Relaxed surfaces of VCo2B4 (Immm)

Miller indices refer to the conventional cell with roughly a = 3.0 Å, b = 3.0 Å, c = 12.3 Å. A slab's termination, or an adsorbate's site, needn't be the most stable one. Unless it was free, the lattice is the bulk crystal's, which may come from another functional.

A (001) slab (8 B, 4 Co and 2 V atoms), relaxed in r2SCAN:
14
Lattice="2.9571 0 0 0 2.9715 0 0 0 25.1989" pbc="T T F"
Co 1.479 0 7.345
B 0 1.486 7.682
B 1.479 1.486 8.662
V 0 0 9.545
B 1.479 1.486 10.411
B 0 1.486 11.365
Co 1.479 0 11.806
Co 0 1.486 13.393
B 1.479 0 13.834
B 0 0 14.788
V 1.479 1.486 15.654
B 0 0 16.537
B 1.479 0 17.517
Co 0 1.486 17.854

A (001) slab with B2Co2 beyond the crystal's formula (10 B, 6 Co and 2 V atoms), relaxed in r2SCAN:
18
Lattice="2.9571 0 0 0 2.9715 0 0 0 29.2513" pbc="T T F"
B 1.479 0 7.395
Co 0 1.486 7.682
Co 1.479 0 9.32
B 0 1.486 9.726
B 1.479 1.486 10.7
V 0 0 11.571
B 1.479 1.486 12.438
B 0 1.486 13.391
Co 1.479 0 13.832
Co 0 1.486 15.42
B 1.479 0 15.86
B 0 0 16.813
V 1.479 1.486 17.68
B 0 0 18.552
B 1.479 0 19.525
Co 0 1.486 19.931
Co 1.479 0 21.569
B 0 1.486 21.856

A (001) slab with B6Co4 beyond the crystal's formula (14 B, 8 Co and 2 V atoms), relaxed in r2SCAN:
24
Lattice="4.1922 0 0 0.0204 4.1922 0 0 0 25.0476" pbc="T T F"
B 0 0 7.703
B 3.119 1.079 8.22
B 1.094 3.113 8.22
Co 1.195 1.189 8.679
Co 3.018 3.003 8.679
Co 3.197 1 10.26
Co 1.016 3.192 10.26
B 1.084 1.078 10.696
B 3.129 3.114 10.696
B 2.096 0 11.655
B 0.01 2.096 11.655
V 0 0 12.524
V 2.106 2.096 12.524
B 2.096 0 13.392
B 0.01 2.096 13.392
B 1.084 1.078 14.352
B 3.129 3.114 14.352
Co 3.197 1 14.787
Co 1.016 3.192 14.787
Co 1.195 1.189 16.369
Co 3.018 3.003 16.369
B 3.119 1.079 16.828
B 1.094 3.113 16.828
B 0 0 17.345
